Relaxed surfaces of GeZr2Te (P63/mmc)

Miller indices refer to the conventional cell with roughly a = 3.9 Å, c = 13.8 Å. A slab's termination, or an adsorbate's site, needn't be the most stable one. Unless it was free, the lattice is the bulk crystal's, which may come from another functional.

A (10-12) slab (8 Ge, 8 Te and 16 Zr atoms), relaxed in r2SCAN+rVV10 with the first 14 atoms held:
32
Lattice="3.9384 0 0 0 15.0122 0 0 0 27.4179" pbc="T T F"
Te 1.969 5.318 11.683
Zr 0 3.076 11.816
Ge 1.969 1.307 12.19
Ge 0 8.813 12.19
Zr 0 14.55 12.564
Te 1.969 12.308 12.696
Zr 0 6.527 13.577
Zr 1.969 9.549 13.841
Te 0 3.768 14.722
Zr 1.969 1.526 14.854
Ge 1.969 7.263 15.228
Ge 0 14.769 15.228
Zr 1.969 13 15.602
Te 0 10.758 15.734
Zr 0 9.293 8.153
Te 0 6.527 8.417
Ge 0 2.65 8.938
Zr 1.969 4.404 9.058
Ge 1.969 10.709 9.068
Zr 1.969 0.963 9.636
Te 0 13.843 9.621
Zr 1.969 8.073 10.38
Zr 0 11.119 10.818
Zr 1.969 4.957 16.6
Zr 0 8.003 17.038
Zr 0 0.101 17.782
Te 1.969 2.233 17.797
Ge 0 5.367 18.35
Zr 0 11.672 18.36
Ge 1.969 13.426 18.48
Te 1.969 9.549 19.001
Zr 1.969 6.783 19.265

A (0001) slab (4 Ge, 4 Te and 8 Zr atoms), relaxed in r2SCAN+rVV10:
16
Lattice="3.9384 0 0 0 6.8215 0 0 0 28.3729" pbc="T T F"
Te 1.969 5.803 7.467
Zr 0 4.692 9.355
Zr 1.969 0.976 9.504
Ge 1.969 3.377 10.69
Ge 0 6.813 10.935
Zr 0 2.353 12.23
Zr 1.969 5.569 12.279
Te 1.969 1.114 14.142
Te 0 4.525 14.231
Zr 0 2.159 16.094
Zr 1.969 5.764 16.142
Ge 1.969 3.402 17.438
Ge 0 6.788 17.683
Zr 0 4.387 18.869
Zr 1.969 1.281 19.018
Te 0 2.392 20.906

A (10-13) slab (16 Ge, 16 Te and 32 Zr atoms), relaxed in r2SCAN+rVV10:
64
Lattice="7.8768 0 0 1.9692 16.8384 0 0 0 25.8351" pbc="T T F"
Ge 1.969 16.65 7.526
Te 1.983 3.334 8.489
Te 5.895 3.334 8.498
Ge 1.966 7.307 8.614
Ge 5.911 7.304 8.593
Zr 1.968 14.301 8.668
Zr 5.908 14.46 8.66
Te 1.97 11.363 8.883
Te 5.906 11.438 8.899
Zr 7.878 5.467 9.042
Zr 3.947 9.042 9.032
Zr 7.869 9.046 9.036
Zr 3.938 5.484 9.066
Zr 1.915 0.415 9.267
Zr 5.961 0.414 9.269
Ge 3.937 14.776 10.282
Ge 7.878 14.775 10.284
Zr 3.951 12.239 11.114
Zr 7.865 12.237 11.112
Te 3.938 1.276 11.314
Te 7.877 1.261 11.336
Zr 1.967 7.148 11.449
Zr 5.911 7.162 11.431
Zr 1.976 3.549 11.456
Zr 5.903 3.54 11.473
Ge 3.942 5.339 11.703
Ge 7.874 5.331 11.682
Te 3.937 9.342 11.811
Te 7.879 9.343 11.816
Zr 1.97 15.19 12
Zr 5.907 15.199 11.992
Ge 1.969 12.681 12.914
Ge 5.908 12.706 12.921
Zr 1.97 10.187 13.843
Zr 5.907 10.197 13.836
Te 3.94 16.044 14.024
Te 7.874 16.044 14.02
Ge 1.965 3.209 14.132
Ge 5.91 3.217 14.153
Zr 3.941 1.4 14.386
Zr 7.873 1.386 14.404
Zr 3.932 4.999 14.379
Zr 7.882 5.008 14.362
Te 1.97 7.272 14.521
Te 5.907 7.287 14.499
Zr 3.926 13.147 14.721
Zr 7.889 13.149 14.723
Ge 3.94 10.61 15.553
Ge 7.875 10.611 15.551
Zr 3.993 8.133 16.568
Zr 7.823 8.134 16.566
Zr 1.969 3.064 16.769
Zr 5.907 3.081 16.793
Zr 3.93 16.345 16.803
Zr 7.885 16.341 16.799
Te 1.97 13.948 16.936
Te 5.907 14.023 16.952
Ge 3.941 1.241 17.221
Ge 7.873 1.243 17.243
Zr 1.969 10.927 17.175
Zr 5.908 11.086 17.168
Te 3.925 5.214 17.347
Te 7.89 5.214 17.337
Ge 5.908 8.736 18.309

A (20-25) slab (16 Ge, 16 Te and 32 Zr atoms), relaxed in r2SCAN+rVV10 with the first 25 atoms held:
64
Lattice="3.9384 0 0 1.9692 31.7201 0 0 0 27.0564" pbc="T T F"
Ge 1.969 0.137 11.371
Te 3.938 27.815 11.491
Zr 1.969 30.06 11.574
Zr 1.969 21.977 11.814
Ge 3.938 7.608 12.09
Zr 3.938 24.959 12.367
Zr 3.938 16.876 12.606
Te 1.969 19.121 12.689
Ge 1.969 15.08 12.809
Te 1.969 11.038 12.929
Zr 3.938 13.283 13.012
Zr 3.938 5.2 13.252
Ge 3.938 22.551 13.528
Zr 1.969 8.182 13.805
Zr 1.969 0.099 14.044
Te 3.938 2.344 14.127
Ge 1.969 30.023 14.247
Te 1.969 25.982 14.367
Zr 3.938 28.227 14.45
Zr 3.938 20.144 14.69
Ge 1.969 5.775 14.966
Zr 1.969 23.126 15.243
Zr 1.969 15.043 15.482
Te 3.938 17.288 15.565
Ge 3.938 13.246 15.685
Ge 3.938 25.986 7.79
Te 3.938 5.701 8.143
Zr 3.938 8.481 8.113
Ge 3.938 1.782 8.252
Te 1.969 29.614 8.535
Zr 1.969 3.517 8.579
Zr 1.969 0.025 8.789
Zr 3.938 23.777 9.115
Ge 1.969 9.807 9.159
Zr 1.969 26.792 9.381
Ge 3.938 16.84 9.713
Te 3.938 20.878 9.663
Te 3.938 12.916 10.017
Zr 1.969 18.604 9.962
Zr 1.969 7.057 10.218
Zr 1.969 15.059 10.227
Ge 1.969 24.415 10.686
Zr 3.938 10.052 10.941
Zr 3.938 1.959 11.126
Te 1.969 4.199 11.291
Te 3.938 9.203 15.766
Zr 1.969 11.439 15.939
Zr 1.969 3.326 16.125
Ge 1.969 20.759 16.33
Zr 3.938 6.354 16.829
Zr 1.969 29.994 16.834
Te 1.969 0.432 17.043
Zr 1.969 26.395 17.118
Ge 3.938 28.18 17.33
Te 3.938 24.071 17.448
Zr 1.969 18.405 17.461
Ge 3.938 3.6 17.904
Zr 3.938 21.052 17.984
Zr 3.938 13.441 18.268
Zr 3.938 9.934 18.472
Te 1.969 15.619 18.527
Ge 1.969 11.682 18.813
Zr 1.969 4.952 18.925
Te 1.969 7.74 18.912

A (20-23) slab (14 Ge, 14 Te and 28 Zr atoms), relaxed in r2SCAN+rVV10 with the first 24 atoms held:
56
Lattice="3.9384 0 0 1.9692 28.6362 0 0 0 27.8464" pbc="T T F"
Zr 3.938 15.797 12.013
Te 1.969 6.524 12.117
Ge 3.938 10.053 12.25
Zr 1.969 25.887 12.221
Zr 3.938 22.855 12.278
Te 1.969 13.581 12.382
Zr 3.938 4.308 12.487
Ge 1.969 2.589 13.046
Zr 3.938 0.87 13.606
Te 3.938 20.233 13.71
Zr 1.969 10.959 13.814
Ge 1.969 23.761 13.843
Zr 3.938 7.927 13.871
Te 3.938 27.29 13.975
Zr 1.969 18.017 14.079
Ge 3.938 16.298 14.639
Zr 1.969 14.578 15.198
Te 3.938 5.305 15.303
Ge 1.969 8.834 15.435
Zr 3.938 24.668 15.407
Zr 1.969 21.636 15.464
Te 3.938 12.363 15.568
Zr 1.969 3.089 15.672
Ge 3.938 1.37 16.232
Zr 3.938 10.173 8.191
Te 3.938 7.429 8.724
Ge 1.969 11.694 8.963
Zr 1.969 5.368 9.592
Ge 3.938 3.605 9.672
Zr 1.969 23.822 9.736
Te 1.969 21.152 10.404
Zr 1.969 1.984 10.538
Zr 1.969 9.153 10.494
Ge 3.938 25.265 10.55
Zr 3.938 12.137 10.699
Te 1.969 28.491 10.752
Ge 1.969 17.354 11.184
Zr 3.938 19.096 11.179
Zr 3.938 28.306 16.811
Te 1.969 19.059 16.916
Zr 1.969 6.672 17.049
Te 1.969 26.136 17.018
Zr 3.938 16.937 17.119
Ge 3.938 22.412 17.143
Zr 3.938 9.759 17.152
Ge 1.969 15.314 18.004
Zr 3.938 13.558 18.073
Zr 1.969 23.706 18.409
Te 1.969 4.038 18.534
Ge 3.938 7.268 18.745
Zr 3.938 1.888 18.767
Te 1.969 11.504 18.936
Zr 1.969 8.778 19.496
Ge 1.969 0.223 19.608
Zr 1.969 27.048 19.671
Te 3.938 24.878 20.345

A (11-26) slab (14 Ge, 14 Te and 28 Zr atoms), relaxed in r2SCAN+rVV10:
56
Lattice="6.8215 0 0 0 17.8447 0 0 0 25.3301" pbc="T T F"
Ge 6.669 4.871 7.53
Te 5.605 8.896 8.083
Te 4.568 17.661 8.104
Zr 5.562 2.578 8.278
Zr 4.696 11.67 8.355
Zr 4.632 5.997 8.639
Ge 0.289 12.651 8.565
Ge 3.296 3.701 8.797
Zr 5.63 14.825 8.786
Zr 2.419 1.284 9.624
Te 2.215 7.548 9.555
Zr 0.962 10.258 9.567
Te 1.187 16.416 9.567
Zr 1.103 4.765 9.867
Zr 2.297 13.678 9.982
Ge 0.097 2.371 10.51
Ge 3.312 11.294 10.533
Zr 5.705 0.027 10.896
Zr 4.512 8.959 10.873
Te 5.689 6.204 11.244
Zr 5.741 12.446 11.163
Te 4.551 15.145 11.333
Zr 4.555 3.432 11.352
Ge 3.473 1.074 12.006
Ge 6.747 10.029 11.965
Zr 1.204 7.682 12.388
Zr 2.19 16.613 12.385
Te 2.292 4.909 12.665
Te 1.117 13.831 12.665
Zr 1.204 2.136 12.942
Zr 2.19 11.049 12.945
Ge 3.473 8.743 13.324
Ge 6.747 17.633 13.365
Zr 4.555 6.385 13.978
Te 4.551 12.517 13.997
Te 5.689 3.613 14.086
Zr 5.741 15.216 14.167
Zr 5.705 9.791 14.435
Zr 4.512 0.859 14.457
Ge 0.097 7.446 14.82
Ge 3.312 16.368 14.797
Zr 2.297 13.984 15.348
Zr 1.103 5.052 15.463
Zr 2.419 8.533 15.706
Te 2.215 2.269 15.775
Te 1.187 11.246 15.763
Zr 0.962 17.403 15.763
Ge 3.296 6.117 16.534
Zr 5.63 12.836 16.544
Zr 4.632 3.82 16.691
Ge 0.289 15.011 16.765
Zr 4.696 15.992 16.975
Zr 5.562 7.24 17.053
Te 5.605 0.921 17.247
Te 4.568 10.001 17.226
Ge 6.669 4.946 17.8

A (11-28) slab (18 Ge, 18 Te and 36 Zr atoms), relaxed in r2SCAN+rVV10:
72
Lattice="6.8215 0 0 0 20.6642 0 0 0 25.6003" pbc="T T F"
Te 1.275 3.621 7.518
Ge 3.346 8.778 7.533
Te 5.546 13.953 7.518
Ge 3.475 19.111 7.533
Zr 2.474 0.806 7.886
Zr 4.347 11.138 7.886
Zr 2.185 6.385 8.054
Zr 4.636 16.717 8.054
Ge 6.728 7.366 8.72
Ge 0.093 17.698 8.72
Te 4.743 2.157 8.823
Te 2.078 12.489 8.823
Zr 1.245 9.634 9.031
Zr 5.576 19.966 9.031
Zr 5.928 4.872 9.203
Zr 0.893 15.204 9.203
Zr 4.569 8.26 10.004
Zr 2.253 18.592 10.004
Ge 3.56 5.772 10.18
Ge 3.262 16.104 10.18
Te 1.093 0.619 10.291
Zr 2.369 3.394 10.339
Te 5.728 10.951 10.291
Zr 4.452 13.726 10.339
Zr 1.226 6.758 11.206
Zr 5.595 17.09 11.206
Ge 0.115 4.299 11.54
Ge 6.707 14.631 11.54
Te 2.336 9.492 11.642
Te 4.486 19.824 11.642
Zr 5.65 1.929 11.695
Zr 1.172 12.261 11.695
Zr 4.619 5.241 12.532
Zr 2.202 15.573 12.532
Ge 3.411 2.826 12.8
Te 5.763 7.992 12.8
Ge 3.411 13.158 12.8
Te 1.059 18.324 12.8
Zr 2.202 0.411 13.068
Zr 4.619 10.743 13.068
Zr 1.172 3.723 13.905
Zr 5.65 14.055 13.905
Te 2.336 6.492 13.958
Te 4.486 16.824 13.958
Ge 6.707 1.353 14.06
Ge 0.115 11.685 14.06
Zr 1.226 9.226 14.394
Zr 5.595 19.558 14.394
Zr 4.452 2.258 15.262
Te 5.728 5.033 15.309
Zr 2.369 12.59 15.262
Te 1.093 15.365 15.309
Ge 3.56 10.212 15.42
Ge 3.262 20.544 15.42
Zr 4.569 7.724 15.596
Zr 2.253 18.056 15.596
Zr 0.893 0.78 16.398
Zr 5.928 11.112 16.398
Zr 1.245 6.35 16.57
Zr 5.576 16.682 16.57
Te 2.078 3.495 16.777
Te 4.743 13.827 16.777
Ge 6.728 8.618 16.88
Ge 0.093 18.95 16.88
Zr 2.185 9.599 17.547
Zr 4.636 19.931 17.547
Zr 4.347 4.846 17.714
Zr 2.474 15.178 17.714
Te 5.546 2.031 18.082
Ge 3.346 7.205 18.067
Te 1.275 12.363 18.082
Ge 3.475 17.538 18.067

A (10-14) slab (10 Ge, 10 Te and 20 Zr atoms), relaxed in r2SCAN+rVV10:
40
Lattice="3.9384 0 0 0 19.104 0 0 0 26.1418" pbc="T T F"
Te 0 0.577 7.4
Ge 0 4.58 8.042
Zr 1.969 2.696 8.142
Ge 0 14.101 8.07
Zr 0 16.694 8.057
Zr 1.969 6.244 8.732
Te 0 8.601 8.891
Zr 0 11.6 9.009
Zr 1.969 14.412 9.988
Te 1.969 17.356 9.959
Zr 0 0.475 10.392
Ge 1.969 2.236 10.698
Ge 1.969 11.797 10.682
Zr 0 4.062 10.86
Zr 1.969 9.174 11.205
Te 1.969 6.196 11.532
Te 0 14.946 12.265
Zr 0 11.975 12.448
Zr 1.969 17.097 12.899
Ge 0 9.361 13.071
Ge 0 18.913 13.071
Zr 1.969 1.625 13.243
Zr 0 6.747 13.694
Te 0 3.776 13.877
Te 1.969 12.526 14.609
Zr 1.969 9.548 14.937
Zr 0 14.66 15.282
Ge 1.969 16.486 15.444
Ge 1.969 6.925 15.46
Zr 0 18.247 15.75
Te 1.969 1.366 16.183
Zr 1.969 4.31 16.153
Zr 0 7.122 17.133
Te 0 10.121 17.251
Zr 1.969 12.478 17.41
Zr 1.969 16.026 18
Zr 0 2.028 18.085
Ge 0 4.621 18.071
Ge 0 14.142 18.1
Te 0 18.145 18.742
